Relaxed surfaces of LaScB2O6 (P21)

Miller indices refer to the conventional cell with roughly a = 7.7 Å, b = 4.9 Å, c = 6.2 Å, beta = 109.1°. A slab's termination, or an adsorbate's site, needn't be the most stable one. Unless it was free, the lattice is the bulk crystal's, which may come from another functional.

A (001) slab (8 B, 4 La, 24 O and 4 Sc atoms), relaxed in r2SCAN with the first 18 atoms held:
40
Lattice="4.9425 0 0 0 7.6698 0 0 0 25.945" pbc="T T F"
O 4.712 0.471 11.136
O 1.934 7.235 11.094
La 3.707 2.739 11.338
B 1.105 0.583 11.501
B 1.332 4.506 11.495
Sc 3.701 6.418 11.834
O 0.146 4.753 12.145
O 1.552 1.684 12.176
O 2.45 4.727 12.289
O 4.921 6.982 13.656
O 4.024 2.355 13.769
O 2.618 6.956 13.8
Sc 1.23 5.291 14.111
B 3.577 3.456 14.444
B 3.803 7.203 14.45
La 1.236 1.301 14.607
O 2.241 3.568 14.809
O 4.405 4.474 14.851
O 4.757 5.089 7.798
O 3.841 0.281 8.057
O 1.991 1.744 8.236
O 2.378 5.09 8.161
B 3.368 1.509 8.355
Sc 1.022 3.558 8.427
B 3.658 5.258 8.615
La 1.004 7.089 8.71
O 4.166 2.517 8.909
O 3.946 5.669 9.901
O 1.41 3.769 10.368
O 3.881 0.27 15.577
O 1.475 6.04 16.044
O 1.694 1.522 17.036
La 3.476 4.62 17.235
B 1.187 6.451 17.33
Sc 3.494 0.481 17.518
B 0.897 2.53 17.59
O 4.462 2.295 17.709
O 4.849 6.619 17.784
O 1.369 3.758 17.888
O 2.285 6.62 18.148

A (001) slab (8 B, 4 La, 24 O and 4 Sc atoms), relaxed in r2SCAN:
40
Lattice="4.9425 0 0 0 7.6698 0 0 0 26.87" pbc="T T F"
O 1.602 3.587 7.89
O 2.046 7.333 8.482
O 4.702 0.426 8.683
La 3.544 2.634 8.827
B 1.182 4.439 8.84
B 1.116 0.517 8.966
O 4.786 4.803 9.001
Sc 3.593 6.488 9.398
O 1.534 1.567 9.795
O 2.108 4.821 9.846
O 4.018 2.383 11.232
O 0.052 6.903 11.16
O 2.695 6.974 11.366
Sc 1.339 5.325 11.741
B 3.642 3.47 11.967
B 3.91 7.18 11.97
La 1.26 1.356 12.097
O 4.51 4.465 12.333
O 2.338 3.587 12.426
O 4.086 0.096 13.169
O 1.615 5.963 13.701
O 4.809 2.472 14.444
O 2.039 1.593 14.537
La 3.731 4.703 14.773
B 1.171 2.589 14.903
B 1.439 6.548 14.9
Sc 3.81 0.734 15.129
O 0.224 6.754 15.504
O 1.547 3.675 15.638
O 2.523 6.825 15.71
O 4.579 1.238 17.024
O 4.006 4.492 17.075
Sc 1.122 7.241 17.472
O 2.315 1.256 17.869
B 3.587 5.541 17.904
B 3.653 1.62 18.03
La 1.072 3.425 18.043
O 2.231 5.633 18.187
O 4.518 6.395 18.388
O 4.074 2.472 18.98

A (210) slab (16 B, 8 La, 48 O and 8 Sc atoms), relaxed in r2SCAN with the first 37 atoms held:
80
Lattice="6.1752 0 0 -2.5084 12.2574 0 0 0 26.3676" pbc="T T F"
O 1.27 10.752 10.891
O 2.804 3.068 11.147
O 3.555 7.848 11.11
La 2.357 0.579 11.396
O -2.439 11.982 11.413
B 1.807 3.912 11.544
B 5.527 0.883 11.592
Sc 1.521 6.895 11.642
B 0.575 9.808 11.609
Sc 3.304 9.958 11.64
O -0.591 6.704 11.766
B 4.25 6.88 11.794
O -0.759 9.782 11.785
La 4.977 4.007 11.893
O 1.398 8.937 12.311
O 3.427 5.948 12.414
O 4.529 1.007 12.517
O 1.089 3.735 12.702
O 1.425 0.996 13.665
O 3.401 10.241 13.735
O 1.27 6.766 13.814
O 3.555 3.862 14.032
O 0.296 11.339 14.07
O 3.736 7.996 14.335
La -0.151 8.85 14.319
B 0.575 5.822 14.531
B 3.018 9.155 14.514
B -0.701 12.184 14.466
Sc 1.521 2.909 14.564
Sc 3.304 5.972 14.563
O 5.584 2.718 14.689
B 4.25 2.894 14.717
O -0.759 5.796 14.707
La 4.977 0.021 14.816
O 1.398 4.951 15.234
O 3.427 1.962 15.336
O 2.021 9.279 15.439
O 1.359 8.977 7.917
O 3.687 2.592 8.012
O -0.107 5.983 8.063
O 3.393 11.876 8.164
O 2.861 7.063 8.288
O 0.063 3.674 8.437
La 2.339 4.615 8.566
B 1.836 7.911 8.631
B 2.989 1.613 8.66
B -0.592 4.873 8.674
O -0.613 10.755 8.676
B -1.953 10.932 8.744
Sc 5.739 1.702 8.755
Sc 1.527 10.807 8.797
O 1.658 1.579 8.908
La -1.124 7.92 9.036
O 3.802 0.648 9.281
O 3.475 9.961 9.464
O 4.539 4.954 9.594
O 1.141 7.702 9.835
O 1.41 4.969 10.741
O -0.324 1.969 10.793
O -1.408 12.03 15.636
O -1.099 9.379 16.498
O 3.491 6.046 16.616
O 1.311 2.798 16.751
O 0.175 7.421 16.852
O 1.21 12.165 17.009
La -0.248 4.954 17.138
B -0.846 8.244 17.29
Sc 3.319 1.977 17.424
B 2.911 5.166 17.548
Sc -0.982 11.212 17.472
B 0.607 1.886 17.562
O 5.442 2.012 17.69
La 2.37 8.271 17.653
O 3.641 4.01 17.768
O 3.113 10.867 17.809
B 1.772 11.129 17.768
O 1.486 0.987 18.175
O 1.779 5.548 18.184
O 0.838 10.268 18.299
O 4.541 7.977 18.352

A (100) slab (8 B, 4 La, 24 O and 4 Sc atoms), relaxed in r2SCAN:
40
Lattice="4.9425 0 0 0 6.1752 0 0 0 30.0222" pbc="T T F"
O 1.285 5.791 8.152
B 1.273 4.521 8.613
O 0.144 3.77 8.914
O 2.402 3.766 8.908
La 1.27 1.534 9.294
O 3.741 1.866 10.325
Sc 3.733 4.072 10.342
B 3.73 0.545 10.627
O 4.883 5.981 10.627
O 2.581 5.993 10.717
O 1.372 1.705 12.205
B 1.276 3.05 12.172
O 0.089 3.743 12.182
O 2.4 3.842 12.166
Sc 1.18 5.739 12.314
O 4.398 0.065 13.392
La 3.668 2.36 13.795
O 2.202 5.878 14.139
B 3.541 5.52 14.18
O 1.483 2.812 14.999
O 3.954 4.522 15.023
B 1.069 1.814 15.842
O 4.673 1.456 15.883
La 1.197 4.974 16.227
O 1.927 1.094 16.63
Sc 3.652 1.595 17.708
O 2.561 3.591 17.841
O 3.843 5.629 17.817
O 4.871 3.491 17.856
B 3.747 4.284 17.851
O 0.109 1.341 19.305
B 1.259 0.613 19.395
O 2.411 1.353 19.396
Sc 1.262 3.262 19.68
O 1.27 5.467 19.698
La 3.741 5.8 20.728
O 2.616 3.564 21.108
O 4.873 3.568 21.115
B 3.744 2.812 21.409
O 3.756 1.542 21.87

A (001) slab (12 B, 6 La, 36 O and 6 Sc atoms), relaxed in r2SCAN with the first 26 atoms held:
60
Lattice="4.9425 0 0 0 7.6698 0 0 0 31.7806" pbc="T T F"
O 0.146 4.753 12.145
O 1.552 1.684 12.176
O 2.45 4.727 12.289
O 4.921 6.982 13.656
O 4.024 2.355 13.769
O 2.618 6.956 13.8
Sc 1.23 5.291 14.111
B 3.577 3.456 14.444
B 3.803 7.203 14.45
La 1.236 1.301 14.607
O 2.241 3.568 14.809
O 4.405 4.474 14.851
O 3.928 0.089 15.67
O 1.457 5.97 16.111
O 1.934 1.584 16.93
O 4.712 2.491 16.971
La 3.707 4.758 17.173
B 1.105 2.603 17.337
B 1.332 6.526 17.331
Sc 3.701 0.768 17.67
O 1.552 3.703 18.012
O 0.146 6.772 17.98
O 2.45 6.746 18.125
O 4.921 1.332 19.491
O 2.618 1.306 19.636
O 4.024 4.375 19.605
O 4.66 5.162 7.714
O 3.665 0.326 8.074
O 1.909 1.897 8.111
B 3.259 1.595 8.312
O 2.298 5.203 8.254
Sc 0.936 3.668 8.466
B 3.618 5.314 8.604
La 0.928 7.225 8.616
O 4.101 2.557 8.884
O 4.023 5.619 9.893
O 1.386 3.678 10.424
O 2.033 7.369 10.887
O 4.77 0.468 11.061
La 3.777 2.735 11.335
B 1.162 0.612 11.434
B 1.326 4.428 11.553
Sc 3.701 6.425 11.758
Sc 1.23 7.303 20.023
B 3.797 1.631 20.227
B 3.633 5.447 20.347
La 1.305 3.324 20.446
O 2.299 5.591 20.719
O 4.505 6.359 20.893
O 3.857 2.381 21.356
O 1.552 0.44 21.888
O 1.63 3.502 22.896
B 1.147 0.745 23.177
La 3.399 6.503 23.165
Sc 3.407 2.391 23.314
O 4.77 0.856 23.527
B 0.788 4.463 23.468
O 4.38 4.162 23.67
O 1.193 5.733 23.707
O 2.188 0.896 24.066

A (210) slab (24 B, 12 La, 72 O and 12 Sc atoms), relaxed in r2SCAN with the first 40 atoms held:
120
Lattice="6.1752 0 0 -2.5084 12.2574 0 0 0 32.2126" pbc="T T F"
O 1.425 0.996 13.665
O 3.401 10.241 13.735
O 1.27 6.766 13.814
O 3.555 3.862 14.032
O 0.296 11.339 14.07
O 3.736 7.996 14.335
La -0.151 8.85 14.319
B 0.575 5.822 14.531
B 3.018 9.155 14.514
B -0.701 12.184 14.466
Sc 1.521 2.909 14.564
Sc 3.304 5.972 14.563
O 5.584 2.718 14.689
B 4.25 2.894 14.717
O -0.759 5.796 14.707
La 4.977 0.021 14.816
O 1.398 4.951 15.234
O 3.427 1.962 15.336
O 2.021 9.279 15.439
O -1.419 12.006 15.625
O -1.084 9.268 16.588
O 1.27 2.78 16.736
O 3.401 6.255 16.658
O 0.296 7.353 16.992
O 1.047 12.134 16.955
La -0.151 4.864 17.241
O 3.736 4.011 17.258
B 3.018 5.169 17.437
B -0.701 8.198 17.389
B 0.575 1.837 17.454
Sc 3.304 1.987 17.486
Sc -0.987 11.181 17.487
O 5.416 1.811 17.63
O 3.076 10.99 17.611
B 1.741 11.166 17.64
La 2.468 8.293 17.738
O 1.398 0.965 18.156
O 0.919 10.234 18.259
O 2.021 5.293 18.362
O -1.419 8.021 18.548
O 1.318 8.993 7.936
O 3.569 2.678 8.009
O -0.07 5.998 8.07
O 3.376 11.906 8.148
O 2.909 7.14 8.249
O 0.019 3.691 8.452
B 2.923 1.666 8.649
La 2.298 4.717 8.581
B 1.864 7.945 8.626
O -0.618 10.802 8.639
B -0.609 4.904 8.673
B -1.958 10.961 8.712
Sc 5.695 1.727 8.764
Sc 1.514 10.846 8.766
O 1.606 1.586 8.974
La -1.082 7.951 9.056
O 3.772 0.69 9.204
O 3.485 9.98 9.431
O 4.516 5.028 9.579
O 1.199 7.679 9.833
O 5.735 1.982 10.795
O 1.414 4.984 10.788
O 1.281 10.767 10.841
O 2.805 3.084 11.196
O 3.576 7.904 11.151
La 2.324 0.617 11.334
O -2.451 12.027 11.415
B 5.458 0.885 11.606
B 1.796 3.909 11.583
B 0.587 9.84 11.595
Sc 3.332 9.998 11.598
Sc 1.558 6.938 11.666
O -0.748 9.832 11.735
O -0.574 6.759 11.751
B 4.268 6.927 11.815
La 4.964 4.057 11.877
O 1.4 8.986 12.316
O 3.449 5.978 12.416
O 4.476 0.965 12.54
O 1.052 3.714 12.714
O 3.533 2.232 19.541
O 5.066 5.275 19.555
O -1.255 11.047 19.63
O 0.307 3.381 19.884
O 0.995 8.122 19.92
La -0.159 0.894 20.19
B -0.698 4.197 20.316
B -1.992 10.114 20.325
O 3.639 0.03 20.414
B 3.033 1.258 20.378
Sc 0.713 10.216 20.388
O 3.048 6.996 20.505
Sc -1.05 7.191 20.484
O 2.845 10.125 20.471
B 1.721 7.162 20.573
La 2.47 4.261 20.682
O -1.224 9.229 21.054
O 2.034 1.596 21.244
O 0.932 6.232 21.249
O 4.791 3.961 21.491
O 0.888 10.231 22.424
O -2.029 11.831 22.415
O 5.021 1.291 22.504
O -1.224 7.059 22.622
O 1.222 4.121 22.896
La 3.367 9.422 23.039
B 5.568 0.132 23.068
La 2.668 0.321 23.284
Sc 5.277 3.233 23.338
Sc 0.848 6.239 23.308
B 4.273 6.133 23.427
B 0.356 9.378 23.413
B 1.811 3.081 23.634
O 2.931 6.18 23.562
O 3.162 2.841 23.696
O 1.137 8.266 23.668
O -0.996 5.234 24.026
O 2.397 11.717 24.031
O 0.895 2.181 24.12
O -0.765 9.768 24.057

A (001) slab (12 B, 6 La, 36 O and 6 Sc atoms), relaxed in r2SCAN with the first 22 atoms held:
60
Lattice="4.9425 0 0 0 7.6698 0 0 0 32.7056" pbc="T T F"
O 3.928 0.089 13.214
O 1.457 5.97 13.656
O 1.934 1.584 14.475
O 4.712 2.491 14.516
La 3.707 4.758 14.718
B 1.105 2.603 14.882
B 1.332 6.526 14.875
Sc 3.701 0.768 15.214
O 0.146 6.772 15.525
O 1.552 3.703 15.556
O 2.45 6.746 15.67
O 4.921 1.332 17.036
O 4.024 4.375 17.149
O 2.618 1.306 17.181
Sc 1.23 7.31 17.491
B 3.803 1.553 17.83
B 3.577 5.475 17.824
La 1.236 3.32 17.988
O 2.241 5.588 18.19
O 4.405 6.494 18.231
O 3.928 2.109 19.05
O 1.457 0.32 19.491
O 1.495 3.595 7.884
O 1.955 7.353 8.485
O 4.607 0.435 8.69
La 3.444 2.641 8.83
B 1.09 4.449 8.837
B 1.022 0.536 8.968
O 4.701 4.815 9.033
Sc 3.494 6.505 9.411
O 1.436 1.586 9.794
O 2.031 4.836 9.827
O 3.908 2.375 11.235
O 4.864 6.922 11.193
O 2.571 6.981 11.37
Sc 1.212 5.326 11.702
B 3.513 3.464 11.953
B 3.773 7.193 12.004
La 1.148 1.338 12.108
O 4.382 4.461 12.33
O 2.205 3.591 12.385
O 4.677 4.488 20.32
O 1.911 3.618 20.376
La 3.62 6.741 20.598
B 1.302 0.886 20.702
B 1.042 4.615 20.753
Sc 3.683 2.752 21.003
O 0.1 1.097 21.336
O 2.393 1.156 21.512
O 1.437 5.704 21.471
O 4.502 3.242 22.879
O 3.907 6.492 22.911
Sc 1.023 1.574 23.295
O 2.229 3.263 23.673
B 3.493 7.543 23.737
B 3.562 3.63 23.869
La 0.973 5.438 23.876
O 2.136 7.643 24.016
O 4.426 0.726 24.22
O 3.967 4.484 24.822
